Relaxed point defects in MgGeO3 (R3c)

Each is one defect in a periodic cell, named by the atoms that it adds and removes. Nearby atoms may have rearranged, and its site needn't be the most stable one. Unless it was free, the lattice is the bulk crystal's, which may come from another functional.

One interstitial Ge atom (Ge17Mg16O48, charge +2), loosely relaxed in r2SCAN:
81
Lattice="-4.9905 -8.6437 0 -9.9809 0 0 -4.9905 -2.8812 -8.7643" pbc="T T T"
Ge -14.951 -11.48 -8.695
Ge -17.436 -7.245 -8.693
Ge -12.527 -7.209 -8.693
O -15.584 -9.981 -7.883
O -13.506 -8.507 -7.883
O -15.823 -7.446 -7.883
O -10.83 -7.391 -7.897
O -8.144 -5.683 -7.896
O -10.965 -4.216 -7.896
O -10.574 -10.092 -7.842
O -8.489 -8.512 -7.8
O -13.107 -5.679 -7.798
O -5.93 -4.112 -7.844
O -13.433 -3.083 -7.844
O -8.346 -3.098 -7.801
Mg -17.442 -10.089 -7.221
Mg -12.486 -10.064 -7.222
Mg -14.987 -5.784 -7.222
Mg -9.98 -5.766 -7.04
Ge -14.971 -8.645 -6.597
Ge -9.97 -8.6 -6.533
Ge -12.44 -4.356 -6.532
Ge -7.531 -4.337 -6.535
Mg -4.99 -2.882 -6.397
O -11.659 -8.807 -5.819
O -6.506 -5.695 -5.819
O -11.776 -2.791 -5.817
O -8.985 -9.957 -5.696
O -13.988 -9.945 -5.709
O -16.59 -8.849 -5.709
O -14.336 -7.144 -5.709
O -14.106 -4.527 -5.693
O -6.849 -2.809 -5.697
O -9.371 -7.125 -5.632
O -11.461 -5.613 -5.63
O -9.11 -4.559 -5.632
Mg -12.47 -7.188 -4.971
Mg -7.501 -7.207 -4.971
Mg -9.968 -2.895 -4.97
Ge -17.397 -10.056 -4.482
Ge -12.535 -10.039 -4.485
Ge -14.98 -5.838 -4.484
Ge -9.98 -5.763 -4.33
O -5.84 -4.412 -3.725
O -3.236 -2.848 -3.713
O -5.888 -1.381 -3.727
O -8.103 -8.62 -3.495
O -13.103 -8.54 -3.532
O -6.01 -7.079 -3.532
O -10.995 -7.042 -3.467
O -13.397 -5.956 -3.494
O -8.363 -6.002 -3.468
O -10.58 -4.242 -3.468
Ge -4.988 -2.882 -3.495
O -8.438 -2.707 -3.494
O -10.824 -1.668 -3.531
Mg -14.97 -8.645 -2.896
Mg -9.96 -8.582 -2.734
Mg -12.43 -4.374 -2.732
Mg -7.551 -4.337 -2.732
Ge -12.474 -7.217 -2.212
Ge -7.476 -7.197 -2.213
Ge -9.991 -2.879 -2.211
O -11.483 -8.505 -1.279
O -6.48 -8.51 -1.339
O -14.109 -7.424 -1.34
O -9.077 -7.416 -1.28
O -11.862 -5.724 -1.279
O -6.856 -5.698 -1.278
O -9.003 -4.157 -1.279
O -11.602 -3.096 -1.276
Ge -4.993 -2.884 -1.326
O -9.352 -1.362 -1.34
O -3.915 -4.294 -1.144
O -6.755 -3.109 -1.145
O -4.305 -1.246 -1.147
Mg -9.98 -5.764 -0.634
Mg -5.005 -5.839 -0.528
Mg -7.543 -1.391 -0.526
Mg -2.422 -1.418 -0.528
Ge -14.97 -8.645 -0.19

One interstitial Ge atom (Ge17Mg16O48, charge +3, atomic moments summing to 0.9 μB), loosely relaxed in r2SCAN:
81
Lattice="-4.9905 -8.6437 0 -9.9809 0 0 -4.9905 -2.8812 -8.7643" pbc="T T T"
Ge -17.463 -7.25 -8.69
Ge -12.518 -7.182 -8.692
Ge -9.942 -2.857 -8.693
O -10.631 -10.106 -7.931
O -5.887 -4.155 -7.937
O -13.411 -3.03 -7.926
O -15.545 -10 -7.84
O -13.506 -8.464 -7.84
O -8.525 -8.543 -7.757
O -15.858 -7.466 -7.838
O -10.87 -7.424 -7.832
O -8.096 -5.7 -7.829
O -13.115 -5.633 -7.759
O -10.974 -4.166 -7.834
O -8.301 -3.114 -7.755
Mg -17.407 -10.089 -7.214
Mg -12.502 -10.033 -7.213
Mg -15.003 -5.811 -7.213
Mg -9.983 -5.765 -7.089
Mg -4.991 -2.883 -6.749
Ge -14.971 -8.645 -6.569
Ge -10.021 -8.594 -6.538
Ge -7.514 -4.384 -6.533
Ge -12.412 -4.311 -6.542
O -13.95 -9.951 -5.674
O -16.615 -8.878 -5.676
O -11.65 -8.859 -5.727
O -14.35 -7.11 -5.675
O -6.466 -5.662 -5.726
O -11.821 -2.771 -5.731
O -9.167 -10.105 -5.617
O -9.387 -7.141 -5.625
O -11.471 -5.588 -5.626
O -9.091 -4.564 -5.624
O -14.144 -4.302 -5.62
O -6.631 -2.891 -5.617
Mg -12.466 -7.17 -4.967
Mg -7.518 -7.213 -4.966
Mg -9.956 -2.906 -4.965
Ge -17.369 -10.073 -4.388
Ge -12.535 -10.008 -4.385
Ge -15.006 -5.853 -4.387
Ge -4.988 -2.88 -4.367
Ge -9.981 -5.762 -4.319
O -8.126 -8.613 -3.514
O -13.096 -8.513 -3.508
O -10.985 -7.051 -3.455
O -6.036 -7.085 -3.507
O -8.363 -5.989 -3.455
O -13.375 -5.941 -3.51
O -5.657 -4.342 -3.525
O -10.593 -4.247 -3.452
O -8.437 -2.734 -3.513
O -3.383 -2.734 -3.532
O -10.807 -1.687 -3.508
O -5.921 -1.573 -3.522
Mg -14.97 -8.645 -2.95
Mg -9.962 -8.626 -2.724
Mg -12.47 -4.347 -2.721
Mg -7.511 -4.319 -2.724
Ge -12.451 -7.203 -2.196
Ge -7.497 -7.185 -2.195
Ge -9.994 -2.904 -2.194
Ge -4.992 -2.883 -1.691
O -6.507 -8.547 -1.401
O -14.125 -7.384 -1.397
O -9.305 -1.365 -1.403
O -11.47 -8.494 -1.273
O -6.871 -5.691 -1.274
O -11.6 -3.108 -1.272
O -9.074 -7.432 -1.247
O -11.876 -5.718 -1.246
O -8.991 -4.146 -1.246
O -3.952 -4.25 -1.139
O -6.696 -3.1 -1.144
O -4.324 -1.301 -1.142
Mg -9.98 -5.764 -0.605
Mg -5.023 -5.809 -0.535
Mg -7.505 -1.391 -0.538
Mg -2.44 -1.449 -0.532
Ge -14.971 -8.648 -0.345

O in place of one Mg atom (Ge16Mg15O49, charge +2, atomic moments summing to 1.7 μB), loosely relaxed in r2SCAN:
80
Lattice="-4.9905 -8.6437 0 -9.9809 0 0 -4.9905 -2.8812 -8.7643" pbc="T T T"
Ge -14.934 -11.511 -8.761
Ge -14.964 -2.881 -8.76
O -15.56 -10.016 -7.855
O -13.473 -8.484 -7.907
O -8.505 -8.493 -7.903
O -15.865 -7.463 -7.901
O -10.874 -7.423 -7.901
O -13.056 -5.677 -7.928
O -8.148 -5.716 -7.938
O -5.992 -4.189 -7.872
O -10.965 -4.147 -7.883
O -10.597 -10.024 -7.826
O -13.357 -3.101 -7.848
O -8.315 -3.106 -7.813
Mg -14.95 -5.811 -7.299
Mg -17.444 -10.088 -7.223
Mg -12.484 -10.044 -7.21
Mg -10.011 -5.762 -7.195
Ge -7.507 -4.481 -6.681
Ge -14.961 -8.685 -6.62
Ge -10.042 -8.59 -6.647
Ge -12.434 -4.289 -6.626
O -6.482 -5.722 -5.767
O -14.05 -4.729 -5.762
O -13.898 -9.964 -5.677
O -8.864 -9.76 -5.699
O -16.596 -8.892 -5.662
O -11.6 -8.908 -5.672
O -14.324 -7.197 -5.722
O -9.392 -7.135 -5.704
O -11.473 -5.597 -5.704
O -9.083 -4.561 -5.698
O -11.877 -2.806 -5.661
O -6.803 -3.014 -5.5
Mg -12.45 -7.184 -4.988
Mg -7.526 -7.241 -4.977
O -5.555 -3.298 -4.988
Mg -9.966 -2.879 -4.988
Ge -14.971 -5.895 -4.509
Ge -9.99 -5.742 -4.396
Ge -12.477 -9.978 -4.281
Ge -12.469 -1.493 -4.315
O -5.704 -4.171 -3.809
O -8.095 -8.576 -3.477
O -13.138 -8.493 -3.473
O -11.009 -7.014 -3.499
O -6.002 -7.04 -3.504
O -13.415 -5.958 -3.515
O -8.372 -5.988 -3.507
O -10.592 -4.225 -3.506
O -8.481 -2.687 -3.49
O -10.844 -1.653 -3.473
O -3.501 -2.705 -3.426
O -5.918 -1.54 -3.37
Mg -14.998 -8.623 -2.753
Mg -9.978 -8.555 -2.772
Mg -12.501 -4.32 -2.826
Mg -7.555 -4.297 -2.801
Ge -12.498 -7.188 -2.185
Ge -7.49 -7.188 -2.2
Ge -9.997 -2.865 -2.199
Ge -4.955 -2.727 -2.205
O -6.85 -5.656 -1.361
O -4.049 -4.143 -1.375
O -6.582 -3.105 -1.371
O -6.484 -8.459 -1.282
O -11.475 -8.438 -1.27
O -14.104 -7.418 -1.274
O -9.091 -7.396 -1.278
O -11.883 -5.67 -1.324
O -8.982 -4.154 -1.315
O -11.606 -3.107 -1.3
O -9.372 -1.358 -1.288
O -4.336 -1.291 -1.262
Mg -9.993 -5.744 -0.631
Mg -4.992 -5.745 -0.638
Mg -7.466 -1.425 -0.645
Mg -2.461 -1.423 -0.633
Ge -12.486 -4.338 -0.056
Ge -7.487 -4.313 -0.053

O in place of one Mg atom (Ge16Mg15O49, charge -2), loosely relaxed in r2SCAN:
80
Lattice="-4.9905 -8.6437 0 -9.9809 0 0 -4.9905 -2.8812 -8.7643" pbc="T T T"
Ge -5.015 -2.881 -8.748
O -10.754 -9.975 -8.058
O -15.56 -10.031 -7.885
O -8.539 -8.555 -7.892
O -13.491 -8.5 -7.902
O -15.876 -7.445 -7.876
O -10.879 -7.421 -7.907
O -13.115 -5.698 -7.895
O -8.112 -5.719 -7.863
O -11.005 -4.188 -7.868
O -6.011 -4.192 -7.874
O -13.36 -3.084 -7.864
O -8.383 -3.146 -7.897
Mg -17.389 -10.092 -7.178
Mg -12.55 -10.129 -7.18
Mg -14.982 -5.774 -7.156
Mg -9.997 -5.777 -7.178
Ge -10.148 -8.687 -6.646
Ge -14.931 -8.639 -6.558
Ge -12.522 -4.324 -6.535
Ge -7.47 -4.322 -6.549
O -9.804 -10.333 -5.813
O -13.99 -9.962 -5.685
O -11.764 -8.809 -5.736
O -9.42 -7.201 -5.703
O -14.344 -7.124 -5.702
O -11.486 -5.647 -5.688
O -6.509 -5.64 -5.675
O -14.095 -4.612 -5.687
O -9.124 -4.596 -5.695
O -11.802 -2.864 -5.655
O -6.975 -2.805 -5.701
O -8.513 -9.665 -5.618
O -16.457 -8.86 -5.618
Mg -7.503 -7.278 -4.992
Mg -9.932 -2.916 -4.975
Mg -12.526 -7.189 -4.949
Ge -10 -5.797 -4.409
Ge -4.997 -5.671 -4.405
Ge -7.417 -1.491 -4.416
Ge -12.411 -1.539 -4.274
O -13.099 -8.594 -3.491
O -10.989 -7.08 -3.487
O -5.974 -7.034 -3.491
O -13.355 -5.992 -3.478
O -8.382 -6.021 -3.523
O -10.6 -4.28 -3.489
O -8.483 -2.763 -3.486
O -10.792 -1.694 -3.46
O -8.052 -8.593 -3.43
O -5.638 -4.301 -3.397
O -3.422 -2.745 -3.38
O -5.937 -1.595 -3.364
Mg -14.96 -8.639 -2.796
Mg -9.96 -8.648 -2.774
Mg -12.47 -4.356 -2.753
Mg -7.502 -4.357 -2.801
Ge -5.011 -2.886 -2.337
Ge -12.491 -7.237 -2.205
Ge -7.47 -7.233 -2.205
Ge -9.961 -2.895 -2.183
O -6.479 -8.554 -1.329
O -11.488 -8.489 -1.272
O -14.106 -7.445 -1.309
O -9.105 -7.437 -1.304
O -11.867 -5.725 -1.292
O -6.905 -5.704 -1.328
O -8.996 -4.209 -1.309
O -3.991 -4.175 -1.295
O -11.577 -3.13 -1.283
O -6.625 -3.127 -1.301
O -9.35 -1.387 -1.281
O -4.393 -1.396 -1.296
Mg -5.015 -5.759 -0.673
Mg -9.995 -5.788 -0.584
Mg -7.477 -1.455 -0.591
Mg -2.516 -1.483 -0.597
Ge -2.536 -4.355 0.001
Ge -7.503 -4.317 -0.036
Ge -5.001 -0.039 -0.02

O in place of one Mg atom (Ge16Mg15O49, charge +1, atomic moments summing to 0.9 μB), loosely relaxed in r2SCAN:
80
Lattice="-4.9905 -8.6437 0 -9.9809 0 0 -4.9905 -2.8812 -8.7643" pbc="T T T"
Ge -19.95 -11.513 -8.762
Ge -14.941 -11.504 -8.758
O -15.574 -10.019 -7.857
O -13.476 -8.485 -7.908
O -8.489 -8.485 -7.904
O -10.88 -7.455 -7.865
O -15.857 -7.449 -7.91
O -13.057 -5.674 -7.929
O -8.147 -5.709 -7.939
O -10.954 -4.166 -7.895
O -5.992 -4.187 -7.881
O -13.337 -3.103 -7.88
O -10.597 -10.024 -7.848
O -8.308 -3.095 -7.821
Mg -14.95 -5.804 -7.304
Mg -17.474 -10.067 -7.155
Mg -12.466 -10.028 -7.206
Mg -10.014 -5.798 -7.191
Ge -7.508 -4.469 -6.686
Ge -14.961 -8.682 -6.606
Ge -12.43 -4.283 -6.639
Ge -9.959 -8.682 -6.548
O -6.479 -5.711 -5.769
O -14.052 -4.719 -5.769
O -13.888 -9.968 -5.685
O -8.918 -9.883 -5.687
O -16.537 -8.874 -5.679
O -11.597 -8.914 -5.655
O -14.301 -7.172 -5.734
O -9.385 -7.122 -5.692
O -11.473 -5.592 -5.71
O -9.082 -4.541 -5.705
O -11.867 -2.825 -5.674
O -6.797 -3.001 -5.498
Mg -7.511 -7.254 -4.993
Mg -12.434 -7.186 -4.999
O -5.538 -3.282 -4.966
Mg -9.984 -2.863 -4.983
Ge -14.962 -5.887 -4.509
Ge -9.979 -5.747 -4.407
Ge -2.59 -1.475 -4.397
Ge -12.477 -9.98 -4.288
O -5.703 -4.18 -3.783
O -13.146 -8.492 -3.483
O -8.103 -8.547 -3.481
O -11.004 -7.018 -3.504
O -5.993 -7.031 -3.514
O -8.363 -5.97 -3.509
O -13.401 -5.949 -3.523
O -10.592 -4.235 -3.509
O -8.489 -2.684 -3.495
O -10.898 -1.659 -3.496
O -3.5 -2.701 -3.391
O -5.947 -1.544 -3.327
Mg -15.019 -8.639 -2.777
Mg -9.976 -8.558 -2.772
Mg -12.498 -4.308 -2.824
Mg -7.56 -4.291 -2.786
Ge -12.502 -7.184 -2.191
Ge -7.496 -7.188 -2.21
Ge -10.011 -2.857 -2.218
Ge -4.95 -2.739 -2.201
O -6.849 -5.659 -1.362
O -4.052 -4.155 -1.361
O -6.58 -3.112 -1.355
O -6.485 -8.459 -1.294
O -11.479 -8.437 -1.277
O -14.112 -7.408 -1.292
O -9.092 -7.389 -1.278
O -11.875 -5.667 -1.337
O -8.987 -4.144 -1.314
O -11.607 -3.108 -1.298
O -9.378 -1.354 -1.303
O -4.342 -1.287 -1.262
Mg -7.469 -1.425 -0.651
Mg -9.991 -5.739 -0.62
Mg -4.997 -5.747 -0.587
Mg -2.463 -1.421 -0.648
Ge -12.483 -4.343 -0.052
Ge -7.468 -4.319 -0.037

O in place of one Mg atom (Ge16Mg15O49, charge -1, atomic moments summing to 0.9 μB), loosely relaxed in r2SCAN:
80
Lattice="-4.9905 -8.6437 0 -9.9809 0 0 -4.9905 -2.8812 -8.7643" pbc="T T T"
Ge -4.998 -2.879 -8.75
O -15.582 -10.017 -7.887
O -10.633 -9.971 -7.919
O -13.473 -8.491 -7.888
O -8.503 -8.515 -7.881
O -15.872 -7.442 -7.864
O -10.86 -7.388 -7.914
O -13.101 -5.695 -7.898
O -8.099 -5.695 -7.865
O -11 -4.162 -7.857
O -6.001 -4.164 -7.863
O -13.355 -3.094 -7.867
O -8.376 -3.113 -7.887
Mg -17.433 -10.097 -7.205
Mg -12.513 -10.1 -7.154
Mg -14.977 -5.776 -7.158
Mg -9.978 -5.736 -7.188
Ge -10.065 -8.576 -6.688
Ge -14.994 -8.658 -6.572
Ge -12.5 -4.34 -6.558
Ge -7.475 -4.312 -6.555
O -14.013 -9.927 -5.685
O -9.008 -9.891 -5.665
O -16.65 -8.908 -5.685
O -11.606 -8.862 -5.708
O -14.389 -7.175 -5.68
O -9.359 -7.169 -5.708
O -11.464 -5.647 -5.695
O -6.494 -5.611 -5.67
O -14.05 -4.691 -5.696
O -9.127 -4.574 -5.689
O -11.878 -2.812 -5.665
O -7.03 -2.798 -5.668
O -4.733 -2.436 -5.659
Mg -12.515 -7.219 -4.98
Mg -7.477 -7.212 -4.98
Mg -9.959 -2.89 -4.982
Ge -9.993 -5.771 -4.403
Ge -4.988 -5.679 -4.395
Ge -7.425 -1.496 -4.384
Ge -12.436 -1.492 -4.308
O -13.079 -8.592 -3.502
O -8.099 -8.583 -3.5
O -10.977 -7.064 -3.5
O -5.99 -7.048 -3.5
O -13.346 -6.001 -3.482
O -8.372 -5.995 -3.511
O -10.607 -4.253 -3.5
O -8.497 -2.745 -3.473
O -10.811 -1.659 -3.48
O -5.612 -4.3 -3.394
O -3.395 -2.704 -3.359
O -5.9 -1.608 -3.401
Mg -14.95 -8.631 -2.79
Mg -9.977 -8.641 -2.776
Mg -12.471 -4.342 -2.768
Mg -7.485 -4.333 -2.797
Ge -4.992 -2.877 -2.333
Ge -12.478 -7.215 -2.212
Ge -7.478 -7.213 -2.21
Ge -9.965 -2.881 -2.192
O -11.484 -8.482 -1.282
O -6.485 -8.512 -1.309
O -14.098 -7.433 -1.304
O -9.105 -7.426 -1.317
O -11.854 -5.707 -1.299
O -6.886 -5.707 -1.304
O -8.992 -4.197 -1.313
O -3.973 -4.163 -1.293
O -11.568 -3.11 -1.276
O -6.613 -3.118 -1.307
O -9.357 -1.368 -1.288
O -4.392 -1.376 -1.289
Mg -4.996 -5.749 -0.676
Mg -9.982 -5.774 -0.588
Mg -7.472 -1.45 -0.603
Mg -2.511 -1.458 -0.598
Ge -7.503 -4.313 -0.045
Ge -2.513 -4.323 -0.018
Ge -4.989 -0.021 -0.025

O in place of one Ge atom (Ge15Mg16O49, charge +2, atomic moments summing to 1.7 μB), loosely relaxed in r2SCAN:
80
Lattice="-4.9905 -8.6437 0 -9.9809 0 0 -4.9905 -2.8812 -8.7643" pbc="T T T"
Ge -19.933 -11.513 -8.762
Ge -10.008 -2.893 -8.756
O -8.456 -8.558 -7.957
O -15.563 -10.01 -7.86
O -10.602 -10.023 -7.89
O -13.469 -8.484 -7.874
O -10.85 -7.452 -7.921
O -15.842 -7.441 -7.867
O -13.098 -5.709 -7.873
O -8.052 -5.701 -7.907
O -10.978 -4.173 -7.858
O -5.94 -4.208 -7.9
O -13.329 -3.067 -7.875
O -8.35 -3.078 -7.903
Mg -17.436 -10.061 -7.155
Mg -12.469 -10.058 -7.154
Mg -14.963 -5.809 -7.14
Mg -9.956 -5.809 -7.11
Ge -9.963 -8.672 -6.594
Ge -14.969 -8.647 -6.571
Ge -7.353 -4.308 -6.644
Ge -12.542 -4.227 -6.605
O -11.678 -5.705 -5.959
O -9.072 -4.316 -5.99
O -9.328 -7.201 -5.818
O -8.95 -9.961 -5.678
O -13.946 -9.916 -5.678
O -16.581 -8.883 -5.653
O -11.589 -8.883 -5.685
O -14.389 -7.139 -5.651
O -14.14 -4.523 -5.699
O -6.82 -2.803 -5.702
O -6.523 -5.612 -5.645
O -11.838 -2.84 -5.633
Mg -12.497 -7.219 -4.998
Mg -7.57 -7.211 -5.019
Mg -4.975 -2.868 -4.951
Mg -9.952 -2.831 -5
Ge -12.437 -10.092 -4.413
Ge -7.487 -10.075 -4.387
Ge -5.006 -5.748 -4.38
O -9.897 -5.577 -3.93
O -8.58 -5.663 -3.645
O -10.511 -4.364 -3.579
O -13.073 -8.596 -3.49
O -8.101 -8.521 -3.47
O -11.186 -7.302 -3.475
O -6.096 -7.022 -3.491
O -13.38 -5.992 -3.496
O -5.596 -4.24 -3.476
O -8.492 -2.731 -3.496
O -3.473 -2.713 -3.468
O -10.832 -1.707 -3.484
O -5.864 -1.678 -3.469
Mg -9.965 -8.683 -2.766
Mg -14.969 -8.624 -2.847
Mg -12.498 -4.346 -2.793
Mg -7.436 -4.238 -2.749
Ge -4.968 -2.881 -2.183
Ge -7.413 -7.324 -2.095
Ge -12.506 -7.215 -2.128
Ge -9.901 -2.78 -2.118
O -9.094 -7.393 -1.351
O -11.813 -5.693 -1.353
O -6.9 -5.719 -1.363
O -11.535 -3.139 -1.368
O -6.447 -8.593 -1.277
O -14.142 -7.422 -1.323
O -8.969 -4.156 -1.308
O -3.956 -4.168 -1.306
O -6.59 -3.119 -1.283
O -4.367 -1.359 -1.293
O -9.281 -1.317 -1.274
O -11.476 -8.492 -1.24
Mg -9.963 -5.755 -0.577
Mg -4.992 -5.739 -0.616
Mg -7.417 -1.453 -0.585
Mg -2.498 -1.528 -0.629
Ge -12.464 -4.352 -0.003
Ge -7.465 -4.343 0

O in place of one Ge atom (Ge15Mg16O49, charge -2), loosely relaxed in r2SCAN:
80
Lattice="-4.9905 -8.6437 0 -9.9809 0 0 -4.9905 -2.8812 -8.7643" pbc="T T T"
Ge -9.975 -2.9 -8.763
O -8.466 -8.557 -7.976
O -13.149 -5.67 -7.962
O -8.313 -3.06 -7.967
O -15.58 -10.001 -7.9
O -10.603 -10.011 -7.914
O -13.479 -8.495 -7.903
O -15.837 -7.432 -7.899
O -10.86 -7.407 -7.903
O -8.113 -5.707 -7.889
O -10.954 -4.182 -7.883
O -5.976 -4.179 -7.903
O -13.345 -3.091 -7.901
Mg -17.446 -10.084 -7.188
Mg -12.479 -10.071 -7.188
Mg -14.977 -5.777 -7.185
Mg -9.977 -5.76 -6.84
Ge -9.967 -8.674 -6.609
Ge -14.966 -8.645 -6.592
Ge -12.501 -4.316 -6.596
Ge -7.46 -4.295 -6.602
O -9.352 -7.283 -5.762
O -13.988 -9.964 -5.712
O -8.965 -9.995 -5.727
O -11.624 -8.878 -5.718
O -16.604 -8.828 -5.709
O -14.317 -7.142 -5.697
O -6.463 -5.631 -5.703
O -11.604 -5.543 -5.744
O -14.152 -4.521 -5.725
O -8.968 -4.461 -5.746
O -11.844 -2.78 -5.71
O -6.808 -2.77 -5.732
Mg -12.349 -7.129 -4.992
Mg -7.607 -7.15 -5.017
Mg -9.958 -3.009 -4.994
Mg -4.983 -2.878 -4.977
Ge -17.448 -10.08 -4.43
Ge -12.472 -10.073 -4.431
Ge -14.969 -5.767 -4.43
O -13.104 -8.573 -3.523
O -8.093 -8.581 -3.496
O -6.032 -7.034 -3.517
O -13.379 -5.983 -3.498
O -5.616 -4.248 -3.515
O -8.449 -2.696 -3.495
O -3.479 -2.737 -3.514
O -5.853 -1.66 -3.514
O -10.849 -1.623 -3.52
O -11.053 -7.198 -3.44
O -8.366 -6.013 -3.446
O -9.886 -5.79 -3.382
O -10.589 -4.089 -3.425
Mg -9.958 -8.674 -2.793
Mg -14.97 -8.622 -2.833
Mg -12.456 -4.341 -2.821
Mg -7.489 -4.294 -2.806
Ge -12.47 -7.226 -2.195
Ge -7.469 -7.234 -2.172
Ge -4.98 -2.887 -2.215
Ge -9.978 -2.849 -2.189
O -11.484 -8.519 -1.265
O -6.465 -8.523 -1.323
O -14.111 -7.428 -1.334
O -9.103 -7.443 -1.316
O -11.855 -5.688 -1.334
O -6.855 -5.703 -1.311
O -8.954 -4.162 -1.321
O -3.979 -4.181 -1.346
O -11.599 -3.081 -1.274
O -6.601 -3.105 -1.334
O -4.362 -1.377 -1.333
O -9.342 -1.344 -1.324
Mg -9.975 -5.758 -0.657
Mg -4.983 -5.742 -0.614
Mg -7.463 -1.46 -0.596
Mg -2.51 -1.454 -0.593
Ge -14.961 -8.645 -0.029
Ge -7.475 -4.306 -0.007
Ge -2.504 -4.318 -0.014

O in place of one Ge atom (Ge15Mg16O49, charge -4), loosely relaxed in r2SCAN:
80
Lattice="-4.9905 -8.6437 0 -9.9809 0 0 -4.9905 -2.8812 -8.7643" pbc="T T T"
Ge -12.494 -7.186 -8.757
O -8.492 -8.552 -7.964
O -8.328 -3.066 -7.975
O -15.593 -10.008 -7.935
O -10.622 -10.013 -7.918
O -13.475 -8.514 -7.921
O -15.864 -7.42 -7.868
O -10.873 -7.401 -7.889
O -8.142 -5.718 -7.86
O -13.115 -5.644 -7.905
O -10.949 -4.189 -7.871
O -5.981 -4.176 -7.888
O -13.351 -3.089 -7.891
Mg -17.443 -10.082 -7.202
Mg -12.499 -10.084 -7.192
Mg -14.965 -5.789 -7.203
Mg -9.98 -5.768 -6.812
Ge -14.964 -8.655 -6.675
Ge -9.979 -8.68 -6.604
Ge -12.495 -4.33 -6.576
Ge -7.461 -4.314 -6.595
O -16.602 -8.862 -5.757
O -14.008 -9.994 -5.744
O -8.983 -10.016 -5.748
O -11.638 -8.881 -5.723
O -9.355 -7.302 -5.74
O -14.292 -7.153 -5.742
O -6.447 -5.656 -5.728
O -11.591 -5.54 -5.714
O -14.159 -4.518 -5.725
O -8.968 -4.46 -5.75
O -11.848 -2.782 -5.715
O -6.815 -2.778 -5.741
Mg -7.562 -7.233 -5.074
Mg -5.001 -2.886 -4.97
Mg -12.319 -7.121 -4.923
Mg -9.988 -3.081 -4.916
Ge -12.52 -10.074 -4.437
Ge -14.979 -5.797 -4.438
Ge -12.448 -1.464 -4.426
O -13.161 -8.613 -3.533
O -8.097 -8.645 -3.518
O -5.905 -7.132 -3.536
O -7.98 -6.153 -3.516
O -13.418 -5.975 -3.502
O -5.655 -4.258 -3.523
O -3.511 -2.754 -3.527
O -8.476 -2.685 -3.493
O -5.879 -1.655 -3.527
O -10.864 -1.529 -3.511
O -11.126 -7.162 -3.361
O -10.772 -3.958 -3.355
O -9.206 -5.419 -3.169
Mg -9.983 -8.612 -2.857
Mg -14.935 -8.642 -2.798
Mg -12.515 -4.363 -2.807
Mg -7.579 -4.315 -2.814
Ge -7.407 -7.271 -2.203
Ge -12.465 -7.246 -2.211
Ge -5.014 -2.886 -2.23
Ge -10.069 -2.827 -2.191
O -9.061 -7.494 -1.352
O -6.459 -8.538 -1.3
O -14.106 -7.423 -1.316
O -11.907 -5.671 -1.3
O -6.879 -5.698 -1.282
O -4.02 -4.172 -1.342
O -6.624 -3.109 -1.337
O -4.388 -1.382 -1.348
O -9.362 -1.331 -1.305
O -11.507 -8.546 -1.232
Mg -9.932 -5.738 -1.188
O -9.008 -3.992 -1.152
O -11.651 -3.039 -1.188
Mg -4.998 -5.732 -0.612
Mg -7.481 -1.48 -0.583
Mg -2.557 -1.438 -0.575
Ge -14.959 -8.648 -0.019
Ge -12.473 -4.322 -0.002
Ge -5.005 -0.008 -0.017

O in place of one Ge atom (Ge15Mg16O49, charge +3, atomic moments summing to 2.5 μB), loosely relaxed in r2SCAN:
80
Lattice="-4.9905 -8.6437 0 -9.9809 0 0 -4.9905 -2.8812 -8.7643" pbc="T T T"
Ge -12.465 -7.222 -8.761
Ge -10.01 -2.881 -8.76
O -15.562 -10.004 -7.856
O -10.628 -10.032 -7.908
O -13.475 -8.48 -7.867
O -8.465 -8.491 -7.87
O -10.855 -7.468 -7.91
O -15.844 -7.436 -7.859
O -13.084 -5.706 -7.857
O -8.045 -5.693 -7.902
O -10.993 -4.154 -7.866
O -5.933 -4.207 -7.892
O -13.335 -3.057 -7.865
O -8.359 -3.089 -7.897
Mg -12.507 -10.072 -7.155
Mg -9.97 -5.77 -7.219
Mg -17.427 -10.06 -7.14
Mg -14.955 -5.808 -7.134
Ge -10.029 -8.771 -6.634
Ge -14.967 -8.643 -6.574
Ge -7.338 -4.301 -6.642
Ge -12.551 -4.223 -6.609
O -9.208 -7.245 -5.96
O -11.649 -5.711 -5.954
O -9.079 -4.313 -6.004
O -8.972 -9.966 -5.684
O -13.939 -9.903 -5.666
O -11.589 -8.865 -5.677
O -14.131 -4.528 -5.686
O -6.821 -2.792 -5.7
O -16.572 -8.902 -5.643
O -14.403 -7.136 -5.64
O -6.524 -5.6 -5.629
O -11.843 -2.842 -5.627
Mg -12.524 -7.222 -4.988
Mg -7.469 -7.232 -4.995
Mg -9.955 -2.815 -5.005
Mg -4.979 -2.877 -4.939
Ge -4.998 -5.74 -4.368
Ge -7.456 -1.451 -4.395
Ge -2.497 -1.44 -4.374
O -9.919 -5.586 -3.979
O -8.627 -5.683 -3.682
O -10.528 -4.422 -3.6
O -13.066 -8.583 -3.483
O -8.105 -8.513 -3.483
O -11.136 -7.272 -3.501
O -6.085 -7.018 -3.473
O -13.369 -5.994 -3.486
O -5.594 -4.24 -3.463
O -8.504 -2.74 -3.492
O -3.481 -2.712 -3.464
O -10.832 -1.717 -3.474
O -5.871 -1.679 -3.463
Mg -9.961 -8.69 -2.75
Mg -14.959 -8.625 -2.847
Mg -12.508 -4.341 -2.788
Mg -7.447 -4.249 -2.748
Ge -4.977 -2.881 -2.177
Ge -7.404 -7.334 -2.077
Ge -12.509 -7.218 -2.14
Ge -9.898 -2.764 -2.104
O -6.914 -5.719 -1.363
O -11.535 -3.137 -1.365
O -6.437 -8.605 -1.278
O -11.469 -8.48 -1.259
O -14.133 -7.408 -1.297
O -9.085 -7.4 -1.343
O -11.833 -5.696 -1.324
O -8.978 -4.153 -1.312
O -3.953 -4.163 -1.294
O -6.592 -3.127 -1.269
O -4.375 -1.364 -1.282
O -9.269 -1.306 -1.271
Mg -9.964 -5.757 -0.578
Mg -5.009 -5.721 -0.645
Mg -2.505 -1.521 -0.627
Mg -7.408 -1.444 -0.59
Ge -14.938 -8.645 -0.006
Ge -12.442 -4.326 -0.019
